Relaxed point defects in MgSi3LiAlAs6 (P21)

Each is one defect in a periodic cell, named by the atoms that it adds and removes. Nearby atoms may have rearranged, and its site needn't be the most stable one. Unless it was free, the lattice is the bulk crystal's, which may come from another functional.

One interstitial Mg atom (Al8As48Li8Mg9Si24, charge +2), relaxed in r2SCAN:
97
Lattice="-11.4742 0 0.0005 -5.7371 10.8268 0.0003 -0.0082 0 -17.1908" pbc="T T T"
As -2.641 4.04 -17.182
As -8.412 4.071 -17.175
As -8.802 9.454 -17.148
As -11.503 1.334 -16.98
As -5.841 1.363 -17.013
Mg -6.984 7.823 -15.957
Si -4.433 0.021 -15.766
Mg -10.079 5.403 -15.77
Si -12.897 2.686 -15.701
Si -7.249 2.68 -15.671
Mg -4.257 5.359 -15.732
Mg -12.915 8.101 -15.739
Si -15.869 10.785 -15.709
As -8.67 1.279 -14.372
As -2.948 1.335 -14.418
As -5.664 9.415 -14.251
As -11.607 4.017 -14.196
As -5.877 4.011 -14.226
As -11.304 9.462 -14.196
Mg -8.389 9.455 -14.179
As -14.398 6.762 -14.063
As -8.66 6.727 -14.049
Li -12.939 10.769 -12.883
Al -4.349 2.639 -12.777
Al -10.022 2.658 -12.795
Si -13.001 5.358 -12.801
Si -7.187 5.369 -12.772
Li -1.291 0.202 -12.727
Si -10.164 7.999 -12.677
Si -4.369 8.09 -12.74
As -8.503 4.014 -11.389
As -2.796 3.982 -11.393
As -11.586 6.637 -11.407
As -5.766 6.693 -11.445
As -8.694 9.43 -11.422
As -14.45 9.481 -11.413
As -5.8 1.254 -11.343
As -11.403 1.357 -11.216
Si -7.165 2.647 -9.966
Li -10.031 5.341 -9.997
Li -4.293 5.351 -10.001
Al -12.973 8.104 -9.952
Si -10.051 10.814 -10.022
Si -1.436 2.671 -9.95
Al -7.156 8.086 -9.944
Si -15.746 10.786 -9.942
As -2.866 1.269 -8.678
As -8.569 1.276 -8.627
As -5.828 4.048 -8.61
As -11.588 4.071 -8.591
As -11.356 9.445 -8.619
As -5.638 9.465 -8.551
As -14.373 6.688 -8.494
As -8.615 6.689 -8.52
Al -10.045 2.686 -7.203
Al -4.303 2.673 -7.203
Si -12.927 5.381 -7.161
Si -7.184 5.358 -7.186
Si -4.32 8.047 -7.167
Si -10.042 8.056 -7.203
Li -12.888 10.717 -7.179
Li -7.189 10.769 -7.166
As -11.445 6.687 -5.862
As -2.81 4.047 -5.775
As -8.55 4.052 -5.785
As -5.728 6.657 -5.85
As -14.445 9.416 -5.785
As -8.709 9.417 -5.794
As -11.469 1.293 -5.735
As -5.719 1.259 -5.748
Si -7.173 2.64 -4.465
Si -12.892 2.68 -4.422
Al -7.183 8.041 -4.394
Al -12.879 8.064 -4.384
Si -15.773 10.785 -4.411
Si -10.011 10.794 -4.4
Li -10.036 5.378 -4.313
Li -4.308 5.357 -4.301
As -8.602 1.307 -3.153
As -2.85 1.32 -3.132
As -5.927 3.997 -3.039
As -11.634 4.052 -3.003
As -11.331 9.445 -2.951
As -5.633 9.422 -2.984
As -14.285 6.718 -2.856
As -8.58 6.717 -2.811
Si -7.15 5.302 -1.574
Si -15.725 8.082 -1.583
Mg -10.041 2.704 -1.499
Mg -4.308 2.719 -1.501
Si -12.865 5.364 -1.53
Si -10.008 8.07 -1.508
Mg -12.979 10.783 -1.471
Mg -7.185 10.822 -1.46
As -5.575 6.562 -0.392
As -11.469 6.749 -0.246
As -14.599 9.438 0.001

One interstitial Mg atom (Al8As48Li8Mg9Si24, charge +1, atomic moments summing to 0.3 μB), relaxed in r2SCAN:
97
Lattice="-11.4742 0 0.0005 -5.7371 10.8268 0.0003 -0.0082 0 -17.1908" pbc="T T T"
As -2.637 4.046 -17.187
As -8.413 4.087 -17.176
As -8.796 9.417 -17.125
As -11.509 1.333 -16.973
As -5.845 1.363 -17.004
Mg -7.003 7.808 -15.948
Si -4.418 0.005 -15.754
Mg -10.072 5.424 -15.769
Si -7.262 2.684 -15.674
Si -1.433 2.691 -15.689
Mg -4.259 5.344 -15.721
Mg -12.918 8.098 -15.736
Si -15.871 10.776 -15.701
As -8.666 1.269 -14.373
As -2.951 1.35 -14.408
As -5.665 9.404 -14.252
As -11.601 4.024 -14.197
As -5.894 4.005 -14.222
As -11.313 9.459 -14.196
Mg -8.37 9.464 -14.176
As -14.393 6.747 -14.058
As -8.651 6.734 -14.052
Li -12.935 10.77 -12.878
Al -10.009 2.664 -12.806
Al -4.34 2.658 -12.79
Si -13 5.352 -12.794
Si -7.203 5.368 -12.781
Si -4.35 8.096 -12.752
Li -1.283 0.218 -12.74
Si -10.164 8.008 -12.694
As -5.765 6.695 -11.462
As -8.501 4.011 -11.379
As -2.791 3.98 -11.382
As -11.585 6.637 -11.404
As -8.688 9.443 -11.432
As -14.438 9.478 -11.404
As -5.789 1.263 -11.343
As -11.392 1.362 -11.216
Si -7.163 2.645 -9.962
Li -10.038 5.337 -9.996
Li -4.299 5.355 -10.008
Al -12.968 8.098 -9.954
Al -7.16 8.088 -9.963
Si -10.046 10.808 -10.025
Si -1.432 2.669 -9.946
Si -15.739 10.784 -9.942
As -2.863 1.264 -8.677
As -8.563 1.27 -8.621
As -5.824 4.047 -8.607
As -11.582 4.063 -8.582
As -11.358 9.444 -8.619
As -5.645 9.463 -8.562
As -14.376 6.685 -8.498
As -8.615 6.69 -8.53
Al -10.037 2.682 -7.198
Al -4.294 2.674 -7.205
Si -12.927 5.38 -7.164
Si -7.184 5.364 -7.192
Si -4.33 8.047 -7.179
Si -10.041 8.059 -7.208
Li -12.888 10.71 -7.171
Li -7.191 10.76 -7.165
As -11.448 6.689 -5.866
As -5.735 6.665 -5.851
As -5.718 1.265 -5.752
As -2.805 4.046 -5.771
As -8.542 4.056 -5.784
As -14.462 9.413 -5.79
As -8.714 9.415 -5.789
As -11.472 1.291 -5.736
Si -7.169 2.642 -4.459
Si -1.421 2.672 -4.413
Al -7.189 8.044 -4.384
Al -12.893 8.071 -4.398
Si -15.776 10.79 -4.408
Si -10.022 10.793 -4.399
Li -10.04 5.375 -4.315
Li -4.309 5.363 -4.308
As -8.604 1.312 -3.146
As -2.852 1.308 -3.121
As -11.634 4.048 -3
As -5.916 4.001 -3.041
As -11.36 9.441 -2.977
As -5.634 9.422 -2.983
As -14.287 6.719 -2.866
As -8.585 6.711 -2.816
Si -7.147 5.309 -1.58
Si -15.72 8.079 -1.583
Mg -10.042 2.707 -1.484
Mg -4.314 2.714 -1.489
Si -12.866 5.373 -1.534
Si -10.006 8.096 -1.529
Mg -12.976 10.787 -1.465
Mg -7.198 10.8 -1.437
As -5.57 6.563 -0.387
As -11.463 6.76 -0.261
As -14.6 9.436 0.002

One interstitial Al atom (Al9As48Li8Mg8Si24, charge +3), loosely relaxed in r2SCAN:
97
Lattice="-11.4742 0 0.0005 -5.7371 10.8268 0.0003 -0.0082 0 -17.1908" pbc="T T T"
As -8.388 4.053 -17.172
As -2.661 4.071 -17.185
As -14.618 9.453 -17.182
As -11.546 1.372 -16.993
As -5.772 1.296 -16.944
Mg -7.151 8.031 -15.966
Mg -10.082 5.417 -15.864
Si -10.093 0.064 -15.78
Mg -4.304 5.402 -15.773
Si -12.928 2.732 -15.688
Si -7.208 2.651 -15.691
Mg -12.895 8.141 -15.737
Si -10.058 10.784 -15.691
As -8.648 1.283 -14.372
As -2.885 1.33 -14.407
As -5.481 9.338 -14.27
As -11.553 4.034 -14.212
As -5.839 3.972 -14.239
As -11.29 9.472 -14.195
As -14.315 6.678 -14.092
As -8.641 6.711 -14.018
Li -1.412 0.128 -12.883
Al -7.164 8.313 -12.896
Li -12.917 10.758 -12.89
Al -10.051 2.612 -12.81
Al -4.28 2.621 -12.809
Si -7.215 5.207 -12.792
Si -12.927 5.332 -12.786
Si -15.616 8.063 -12.765
Si -10.202 8.053 -12.714
As -5.836 6.758 -11.52
As -5.769 1.263 -11.352
As -8.534 3.951 -11.356
As -2.781 4 -11.396
As -11.552 6.653 -11.405
As -14.385 9.485 -11.366
As -11.486 1.275 -11.289
As -8.729 9.359 -11.316
Si -4.319 0.064 -9.956
Si -7.158 2.617 -9.951
Si -1.423 2.672 -9.964
Li -10.031 5.347 -10.004
Li -4.293 5.38 -10.004
Si -15.775 10.786 -9.97
Al -12.924 8.094 -9.923
Al -7.202 8.068 -9.752
As -8.589 1.251 -8.639
As -2.837 1.297 -8.646
As -11.559 4.055 -8.601
As -5.832 4.058 -8.622
As -11.311 9.44 -8.607
As -14.36 6.693 -8.498
As -5.611 9.46 -8.526
As -8.647 6.621 -8.449
Al -10.036 2.673 -7.187
Al -4.303 2.7 -7.185
Si -12.915 5.369 -7.179
Li -12.885 10.716 -7.186
Si -7.17 5.328 -7.14
Si -10.037 8.05 -7.15
Si -4.301 8.033 -7.142
Li -7.176 10.763 -7.146
As -5.726 1.276 -5.751
As -8.538 4.025 -5.759
As -2.795 4.063 -5.779
As -11.469 6.682 -5.85
As -5.72 6.652 -5.829
As -14.441 9.424 -5.785
As -8.695 9.418 -5.781
As -11.465 1.297 -5.72
Si -7.16 2.639 -4.424
Si -12.897 2.689 -4.417
Al -7.183 8.036 -4.371
Al -12.913 8.062 -4.376
Si -15.765 10.791 -4.402
Si -10.018 10.802 -4.41
Li -4.299 5.346 -4.289
Li -10.042 5.365 -4.322
As -8.59 1.295 -3.127
As -2.871 1.344 -3.145
As -5.907 4.007 -3.007
As -11.648 4.068 -2.994
As -11.357 9.448 -2.988
As -5.637 9.437 -2.987
As -14.325 6.732 -2.834
As -8.595 6.702 -2.822
Si -7.146 5.326 -1.559
Si -10.019 8.1 -1.555
Si -4.292 8.096 -1.563
Mg -1.468 0.014 -1.495
Mg -10.035 2.718 -1.512
Mg -4.324 2.69 -1.461
Si -12.887 5.385 -1.529
Mg -12.937 10.796 -1.44
As -5.674 6.666 -0.326
As -11.484 6.794 -0.275
As -8.826 9.479 -0.041

One interstitial Al atom (Al9As48Li8Mg8Si24, charge +2, atomic moments summing to 0.5 μB), relaxed in r2SCAN:
97
Lattice="-11.4742 0 0.0005 -5.7371 10.8268 0.0003 -0.0082 0 -17.1908" pbc="T T T"
As -8.374 4.05 -17.179
As -2.651 4.062 -17.182
As -5.762 1.307 -16.963
As -11.516 1.357 -16.981
Mg -7.161 8.051 -15.903
Si -10.048 0.026 -15.785
Mg -10.075 5.381 -15.85
Mg -4.297 5.398 -15.766
Si -7.193 2.65 -15.694
Si -1.45 2.706 -15.684
Mg -12.894 8.136 -15.744
Si -10.069 10.787 -15.696
As -8.633 1.289 -14.384
As -2.887 1.316 -14.402
As -11.565 4.026 -14.214
As -5.828 3.957 -14.236
As -5.521 9.426 -14.237
As -11.319 9.496 -14.205
As -14.324 6.7 -14.093
As -8.667 6.682 -14.029
Li -1.42 0.09 -12.881
Al -7.141 8.229 -12.86
Li -12.916 10.793 -12.878
Al -10.05 2.609 -12.818
Al -4.281 2.607 -12.804
Si -7.203 5.209 -12.796
Si -12.927 5.352 -12.787
Si -15.648 8.087 -12.769
Si -10.18 8.098 -12.735
As -5.761 6.676 -11.471
As -8.544 3.958 -11.366
As -2.768 3.991 -11.403
As -11.542 6.691 -11.421
As -8.709 9.44 -11.356
As -14.38 9.495 -11.373
As -11.487 1.265 -11.298
As -5.776 1.274 -11.326
Si -7.17 2.628 -9.957
Si -1.425 2.65 -9.972
Li -4.268 5.312 -9.98
Li -10.043 5.358 -10.014
Si -15.775 10.784 -9.974
Si -4.367 0.032 -9.924
Al -12.93 8.101 -9.927
Al -7.192 8.072 -9.823
As -8.599 1.262 -8.643
As -2.86 1.293 -8.647
As -11.569 4.049 -8.609
As -5.848 4.051 -8.605
As -8.645 6.648 -8.475
As -14.364 6.688 -8.502
As -11.38 9.452 -8.544
As -5.622 9.46 -8.538
Al -10.042 2.679 -7.194
Al -4.303 2.698 -7.187
Si -7.184 5.347 -7.154
Si -12.918 5.364 -7.182
Si -4.306 8.038 -7.157
Si -10.052 8.053 -7.161
Li -7.182 10.768 -7.159
Li -12.921 10.755 -7.149
As -11.464 6.667 -5.852
As -8.544 4.037 -5.766
As -2.798 4.062 -5.776
As -5.725 6.66 -5.839
As -14.446 9.414 -5.78
As -8.701 9.417 -5.789
As -11.466 1.294 -5.725
As -5.723 1.288 -5.74
Si -12.895 2.684 -4.419
Si -7.161 2.658 -4.424
Al -12.913 8.045 -4.381
Al -7.184 8.043 -4.376
Si -15.766 10.79 -4.403
Si -10.018 10.796 -4.41
Li -4.305 5.349 -4.301
Li -10.043 5.361 -4.312
As -8.591 1.304 -3.136
As -2.862 1.331 -3.143
As -5.907 4.023 -3.002
As -11.646 4.057 -2.991
As -11.354 9.434 -2.994
As -5.636 9.436 -2.984
As -14.325 6.716 -2.836
As -8.591 6.708 -2.823
Si -15.758 8.092 -1.562
Mg -1.457 0.012 -1.472
Mg -10.032 2.711 -1.5
Mg -4.312 2.696 -1.47
Si -7.137 5.345 -1.547
Si -12.881 5.377 -1.526
Si -10.018 8.094 -1.547
Mg -12.917 10.812 -1.465
As -5.68 6.693 -0.3
As -11.471 6.774 -0.267
As -14.569 9.451 -0.037
As -8.829 9.474 -0.037

One interstitial Si atom (Al8As48Li8Mg8Si25, charge +4), relaxed in r2SCAN:
97
Lattice="-11.4742 0 0.0005 -5.7371 10.8268 0.0003 -0.0082 0 -17.1908" pbc="T T T"
As -8.385 4.071 -17.162
As -2.667 4.088 -17.179
As -14.662 9.433 -17.142
As -11.558 1.405 -17.013
As -5.78 1.283 -16.943
Mg -7.206 7.942 -16.038
Mg -10.091 5.443 -15.882
Si -10.114 0.109 -15.8
Mg -4.309 5.417 -15.768
Si -7.216 2.644 -15.697
Si -12.923 2.756 -15.693
Mg -12.881 8.16 -15.729
Si -10.045 10.793 -15.691
As -8.659 1.278 -14.368
As -2.871 1.337 -14.407
As -5.451 9.191 -14.365
As -11.531 4.042 -14.205
As -5.842 3.963 -14.244
As -11.28 9.49 -14.183
As -14.282 6.664 -14.095
As -8.636 6.752 -13.953
Li -1.382 0.109 -12.92
Si -7.196 8.393 -12.944
Li -12.919 10.767 -12.894
Al -10.056 2.6 -12.804
Al -4.277 2.62 -12.813
Si -7.228 5.164 -12.792
Si -12.919 5.315 -12.778
Si -15.552 8.055 -12.759
Si -10.263 8.05 -12.683
As -5.937 6.876 -11.619
As -5.776 1.275 -11.358
As -2.792 4.003 -11.395
As -11.578 6.637 -11.376
As -14.375 9.507 -11.36
As -11.495 1.256 -11.286
As -8.548 3.94 -11.342
As -8.749 9.282 -11.265
Si -4.311 0.111 -9.963
Si -1.426 2.676 -9.964
Li -10.019 5.361 -9.994
Li -4.31 5.423 -10.028
Si -15.776 10.788 -9.955
Si -7.157 2.618 -9.938
Al -12.939 8.095 -9.913
Al -7.183 8.06 -9.667
As -11.246 9.407 -8.664
As -8.581 1.245 -8.63
As -2.829 1.309 -8.64
As -11.55 4.052 -8.608
As -5.826 4.076 -8.631
As -14.369 6.699 -8.492
As -5.595 9.467 -8.491
As -8.64 6.599 -8.416
Al -10.033 2.671 -7.179
Al -4.303 2.712 -7.184
Si -12.913 5.365 -7.188
Li -12.856 10.674 -7.222
Si -7.156 5.315 -7.114
Si -10.019 8.044 -7.131
Si -4.289 8.031 -7.112
Li -7.179 10.771 -7.134
As -11.476 6.686 -5.857
As -5.728 1.263 -5.772
As -2.791 4.069 -5.78
As -5.708 6.647 -5.808
As -14.426 9.432 -5.776
As -8.688 9.42 -5.771
As -11.464 1.302 -5.713
As -8.533 4.01 -5.747
Si -7.159 2.61 -4.425
Si -12.898 2.694 -4.413
Al -7.18 8.031 -4.366
Al -12.905 8.066 -4.372
Si -15.762 10.795 -4.398
Si -10.017 10.811 -4.414
Li -4.291 5.335 -4.272
Li -10.047 5.367 -4.334
As -8.587 1.282 -3.111
As -2.877 1.354 -3.145
As -5.908 3.983 -3.016
As -11.653 4.082 -2.996
As -5.639 9.443 -2.99
As -11.352 9.455 -2.989
As -14.323 6.744 -2.835
As -8.6 6.698 -2.829
Si -7.147 5.309 -1.584
Si -10.018 8.103 -1.565
Si -4.305 8.094 -1.574
Mg -1.469 0.022 -1.505
Mg -10.023 2.744 -1.525
Mg -4.326 2.688 -1.451
Si -12.892 5.396 -1.528
Mg -12.951 10.763 -1.423
As -5.665 6.633 -0.357
As -11.495 6.818 -0.279
As -8.826 9.484 -0.045

One interstitial Si atom (Al8As48Li8Mg8Si25, charge +3, atomic moments summing to 0.5 μB), relaxed in r2SCAN:
97
Lattice="-11.4742 0 0.0005 -5.7371 10.8268 0.0003 -0.0082 0 -17.1908" pbc="T T T"
As -8.376 4.061 -17.172
As -2.66 4.075 -17.174
As -5.768 1.301 -16.956
As -11.541 1.379 -16.994
Mg -7.201 7.987 -15.961
Mg -10.085 5.399 -15.863
Si -10.069 0.077 -15.801
Mg -4.309 5.408 -15.764
Si -7.201 2.648 -15.697
Si -1.453 2.728 -15.681
Mg -12.898 8.139 -15.748
Si -10.062 10.789 -15.694
As -8.642 1.285 -14.373
As -2.877 1.314 -14.397
As -5.473 9.289 -14.312
As -11.553 4.032 -14.203
As -5.833 3.954 -14.236
As -11.315 9.488 -14.208
As -14.305 6.681 -14.092
As -8.654 6.706 -13.983
Li -1.389 0.063 -12.914
Si -7.147 8.296 -12.897
Li -12.91 10.786 -12.884
Al -10.054 2.602 -12.808
Al -4.272 2.609 -12.803
Si -7.216 5.18 -12.79
Si -12.92 5.341 -12.779
Si -15.587 8.079 -12.762
Si -10.224 8.089 -12.717
As -5.834 6.764 -11.53
As -8.545 3.939 -11.351
As -2.775 3.997 -11.398
As -11.553 6.674 -11.4
As -14.371 9.51 -11.363
As -11.496 1.254 -11.298
As -5.767 1.27 -11.335
As -8.724 9.377 -11.328
Si -1.427 2.657 -9.969
Li -10.031 5.358 -10.007
Li -4.288 5.361 -10.006
Si -15.775 10.791 -9.964
Si -4.339 0.064 -9.927
Si -7.164 2.618 -9.944
Al -12.933 8.1 -9.919
Al -7.196 8.081 -9.754
As -8.594 1.256 -8.632
As -2.844 1.301 -8.637
As -11.562 4.05 -8.613
As -5.84 4.066 -8.62
As -11.326 9.436 -8.588
As -8.647 6.634 -8.453
As -14.368 6.693 -8.502
As -5.608 9.467 -8.516
Al -10.04 2.68 -7.186
Al -4.305 2.71 -7.183
Si -12.916 5.365 -7.188
Li -12.896 10.725 -7.175
Si -7.174 5.34 -7.14
Si -10.04 8.05 -7.145
Si -4.3 8.035 -7.139
Li -7.178 10.769 -7.144
As -11.469 6.671 -5.853
As -5.725 1.281 -5.753
As -8.541 4.032 -5.761
As -2.792 4.067 -5.778
As -5.72 6.657 -5.826
As -14.438 9.419 -5.778
As -8.696 9.419 -5.782
As -11.465 1.299 -5.72
Si -7.162 2.642 -4.428
Si -12.898 2.687 -4.416
Al -7.184 8.04 -4.372
Al -12.911 8.052 -4.377
Si -15.762 10.795 -4.403
Si -10.019 10.803 -4.412
Li -4.298 5.346 -4.291
Li -10.047 5.361 -4.317
As -8.589 1.3 -3.127
As -2.87 1.341 -3.143
As -5.907 4.007 -3.012
As -11.653 4.064 -2.989
As -11.357 9.443 -2.994
As -5.636 9.442 -2.992
As -14.325 6.729 -2.833
As -8.595 6.704 -2.826
Si -7.139 5.331 -1.566
Si -10.021 8.099 -1.557
Si -4.296 8.096 -1.569
Mg -1.463 0.014 -1.488
Mg -10.028 2.725 -1.509
Mg -4.317 2.698 -1.463
Si -12.888 5.384 -1.524
Mg -12.927 10.799 -1.452
As -5.676 6.67 -0.324
As -11.479 6.79 -0.272
As -14.606 9.451 -0.008
As -8.831 9.479 -0.042

As in place of one Li atom (Al8As49Li7Mg8Si24, charge +2), relaxed in r2SCAN:
96
Lattice="-11.4742 0 0.0005 -5.7371 10.8268 0.0003 -0.0082 0 -17.1908" pbc="T T T"
As -8.387 4.051 -17.183
As -11.506 1.341 -16.961
As -5.763 1.33 -16.957
Mg -10.035 5.416 -15.786
Mg -4.299 5.408 -15.765
Mg -7.219 8.05 -15.805
Si -10.057 0.017 -15.714
Si -12.901 2.727 -15.71
Si -7.189 2.686 -15.685
Mg -12.897 8.109 -15.73
Si -10.106 10.739 -15.732
As -3 1.416 -14.475
As -8.612 1.308 -14.372
As -5.512 9.362 -14.288
As -11.591 4.038 -14.219
As -5.861 4.029 -14.221
As -11.303 9.474 -14.197
As -14.374 6.729 -14.067
As -8.624 6.72 -14.073
Al -9.991 2.688 -12.863
Li -12.916 10.769 -12.886
As -7.161 10.781 -12.865
Al -4.346 2.676 -12.776
Si -12.94 5.382 -12.793
Si -7.203 5.371 -12.793
Si -10.07 8.061 -12.815
Si -4.293 8.052 -12.711
As -11.498 6.707 -11.467
As -5.762 6.681 -11.454
As -8.504 4.01 -11.386
As -2.771 4.004 -11.401
As -14.399 9.464 -11.406
As -11.388 1.33 -11.257
As -5.775 1.254 -11.341
As -8.73 9.358 -11.292
Si -7.165 2.636 -9.98
Si -1.473 2.659 -9.96
Li -4.3 5.336 -10.002
Li -10.046 5.353 -10.022
Al -12.917 8.08 -9.964
Si -15.735 10.718 -9.951
Si -10.068 10.819 -9.971
Al -7.126 8.025 -9.9
As -8.6 1.273 -8.663
As -2.865 1.264 -8.654
As -11.57 4.04 -8.621
As -5.84 4.039 -8.61
As -11.368 9.441 -8.581
As -14.359 6.679 -8.523
As -8.627 6.658 -8.505
As -5.637 9.444 -8.541
Al -10.046 2.67 -7.193
Al -4.311 2.685 -7.188
Si -7.186 5.345 -7.171
Si -12.923 5.363 -7.191
Si -10.042 8.043 -7.18
Si -4.302 8.028 -7.169
Li -12.916 10.747 -7.168
Li -7.18 10.758 -7.154
As -11.461 6.663 -5.863
As -8.544 4.036 -5.776
As -2.8 4.053 -5.786
As -5.725 6.655 -5.849
As -14.447 9.41 -5.789
As -8.707 9.409 -5.788
As -11.468 1.286 -5.727
As -5.729 1.281 -5.734
Si -7.165 2.66 -4.421
Si -1.426 2.678 -4.424
Al -12.915 8.045 -4.384
Al -7.18 8.038 -4.375
Si -15.761 10.788 -4.404
Si -10.024 10.787 -4.406
Li -10.042 5.356 -4.314
Li -4.299 5.356 -4.304
As -8.596 1.307 -3.129
As -2.862 1.323 -3.144
As -5.911 4.035 -3.003
As -11.65 4.05 -2.997
As -11.365 9.432 -2.985
As -5.626 9.434 -2.982
As -14.328 6.727 -2.822
As -8.592 6.706 -2.824
Mg -1.447 0.014 -1.473
Mg -10.044 2.711 -1.492
Mg -4.314 2.697 -1.486
Si -12.875 5.38 -1.529
Si -7.136 5.357 -1.532
Si -10.027 8.084 -1.546
Si -4.289 8.095 -1.532
Mg -12.928 10.818 -1.449
As -5.709 6.726 -0.263
As -11.461 6.753 -0.255
As -8.821 9.467 -0.051
As -2.649 4.065 0
As -14.574 9.459 0

As in place of one Li atom (Al8As49Li7Mg8Si24, charge +4), loosely relaxed in r2SCAN:
96
Lattice="-11.4742 0 0.0005 -5.7371 10.8268 0.0003 -0.0082 0 -17.1908" pbc="T T T"
As -8.361 4.032 -17.184
As -2.677 4.044 -17.171
As -14.631 9.454 -17.127
As -11.513 1.369 -16.993
As -5.675 1.344 -16.881
Mg -10.018 5.405 -15.808
Mg -4.304 5.413 -15.774
Mg -7.236 8.024 -15.844
Si -10.077 0.09 -15.722
Si -12.863 2.739 -15.708
Si -7.17 2.688 -15.67
Mg -12.888 8.103 -15.739
Si -10.071 10.654 -15.713
As -8.61 1.318 -14.367
As -2.932 1.342 -14.402
As -5.584 9.429 -14.268
As -5.84 4.026 -14.215
As -11.593 4.067 -14.216
As -11.305 9.456 -14.18
As -8.601 6.705 -14.084
As -14.396 6.757 -14.085
Al -9.988 2.71 -12.888
Li -12.927 10.762 -12.898
As -7.165 10.778 -12.859
Si -12.951 5.412 -12.799
Si -7.195 5.36 -12.789
Si -10.058 8.038 -12.844
Al -4.352 2.69 -12.73
Si -4.315 8.047 -12.69
As -11.485 6.705 -11.462
As -5.797 1.252 -11.352
As -8.512 4.012 -11.385
As -2.773 4.032 -11.399
As -5.765 6.672 -11.441
As -14.403 9.455 -11.42
As -11.448 1.297 -11.301
As -8.684 9.413 -11.324
Si -4.312 0.065 -9.983
Si -7.177 2.64 -9.985
Li -10.047 5.346 -10.021
Li -4.306 5.332 -9.982
Al -12.92 8.069 -9.971
Si -15.767 10.654 -9.97
Si -1.505 2.687 -9.945
Al -7.095 8.015 -9.871
As -8.706 1.309 -8.739
As -11.289 9.407 -8.663
As -2.861 1.287 -8.633
As -11.564 4.045 -8.621
As -5.853 4.028 -8.611
As -14.361 6.685 -8.525
As -8.64 6.655 -8.513
As -5.646 9.441 -8.51
Li -12.922 10.744 -7.271
Al -10.073 2.679 -7.164
Al -4.327 2.696 -7.163
Si -7.189 5.342 -7.173
Si -12.929 5.369 -7.194
Si -10.024 8.042 -7.167
Si -4.293 8.02 -7.15
Li -7.184 10.77 -7.133
As -11.461 6.668 -5.868
As -5.75 1.261 -5.754
As -8.548 4.029 -5.773
As -2.8 4.06 -5.784
As -5.727 6.645 -5.845
As -14.427 9.415 -5.798
As -8.708 9.412 -5.779
As -11.462 1.284 -5.704
Si -7.161 2.645 -4.418
Si -1.435 2.679 -4.422
Al -12.913 8.044 -4.375
Al -7.179 8.033 -4.375
Si -15.741 10.784 -4.396
Si -10.043 10.781 -4.41
Li -10.046 5.357 -4.317
Li -4.29 5.362 -4.295
As -2.879 1.322 -3.16
As -8.572 1.289 -3.106
As -5.901 4.028 -3.011
As -11.667 4.06 -2.998
As -11.375 9.432 -2.969
As -5.621 9.434 -2.991
As -14.331 6.73 -2.8
As -8.588 6.694 -2.829
Si -10.029 8.067 -1.562
Mg -1.452 0.023 -1.504
Mg -10.026 2.737 -1.527
Mg -4.308 2.691 -1.505
Si -7.127 5.349 -1.54
Si -12.878 5.376 -1.512
Si -4.298 8.107 -1.535
Mg -12.902 10.818 -1.379
As -11.456 6.749 -0.25
As -5.701 6.721 -0.271
As -8.807 9.452 -0.076

As in place of one Li atom (Al8As49Li7Mg8Si24, charge -2), loosely relaxed in r2SCAN:
96
Lattice="-11.4742 0 0.0005 -5.7371 10.8268 0.0003 -0.0082 0 -17.1908" pbc="T T T"
As -2.636 4.094 -17.156
As -11.514 1.315 -16.982
As -5.769 1.329 -16.963
Mg -10.034 5.388 -15.754
Mg -4.3 5.456 -15.766
Mg -12.888 8.097 -15.788
Si -7.197 2.684 -15.694
Si -1.45 2.669 -15.681
Mg -7.184 8.11 -15.724
Si -15.832 10.774 -15.708
Si -10.079 10.76 -15.711
As -8.635 1.296 -14.412
As -2.879 1.267 -14.402
As -5.829 4.007 -14.258
As -11.578 3.993 -14.216
As -11.288 9.411 -14.247
As -5.561 9.45 -14.221
As -14.298 6.708 -14.106
As -8.612 6.691 -14.076
Li -12.891 10.744 -12.957
Al -10.017 2.611 -12.805
Al -4.279 2.611 -12.841
Si -7.162 5.343 -12.806
Si -12.895 5.366 -12.772
Si -10.075 8.014 -12.772
Si -15.741 8.061 -12.833
Li -7.206 10.698 -12.843
As -5.712 6.716 -11.534
As -14.369 9.431 -11.481
As -11.483 1.224 -11.363
As -5.711 1.182 -11.409
As -8.488 3.989 -11.397
As -2.752 3.962 -11.422
As -11.376 6.563 -11.392
As -8.685 9.322 -11.377
Si -7.094 2.569 -10.063
Li -4.317 5.302 -10.059
Al -12.896 8.029 -10.052
Si -15.73 10.735 -10.054
Si -1.398 2.613 -9.984
Si -10.03 10.706 -10.031
Al -7.25 7.878 -9.934
As -8.513 5.86 -9.201
As -11.511 4.147 -8.752
As -2.778 1.122 -8.709
As -8.622 1.299 -8.735
As -5.603 9.394 -8.663
As -11.607 9.618 -8.651
As -5.651 3.788 -8.643
As -14.346 6.658 -8.579
As -8.346 7.688 -7.572
Si -7.09 5.219 -7.454
Al -10.073 2.726 -7.306
Si -4.284 8.021 -7.255
Al -4.187 2.49 -7.21
Si -12.916 5.346 -7.247
Li -7.21 10.531 -7.165
Li -7.258 0.085 -7.12
Si -10.411 8.404 -7.027
As -5.662 6.576 -5.97
As -8.531 4.098 -5.918
As -11.506 1.279 -5.806
As -2.8 4.016 -5.834
As -11.592 6.739 -5.828
As -14.47 9.43 -5.821
As -5.743 1.342 -5.643
As -8.95 9.661 -5.595
Al -7.303 8.001 -4.661
Si -7.244 2.748 -4.475
Si -1.426 2.681 -4.455
Si -15.809 10.795 -4.454
Li -10.041 5.406 -4.431
Al -13.018 8.077 -4.35
Li -4.292 5.313 -4.349
Si -4.397 0.145 -4.152
As -8.648 1.346 -3.182
As -5.702 9.382 -3.101
As -2.855 1.474 -3.001
As -11.638 4.08 -3.047
As -5.969 4.075 -3.019
As -8.623 6.75 -2.895
As -11.473 9.466 -2.888
As -14.38 6.704 -2.809
Si -7.193 5.406 -1.564
Si -10.041 8.107 -1.557
Si -4.356 8.105 -1.573
Mg -10.09 2.714 -1.498
Si -12.876 5.371 -1.542
Mg -7.176 10.797 -1.5
Mg -7.28 0.072 -1.424
Mg -4.37 2.821 -1.413
As -11.432 6.716 -0.278
As -5.764 6.75 -0.272
As -14.602 9.445 -0.053
As -8.818 9.46 -0.055
As -8.4 4.049 -0.022
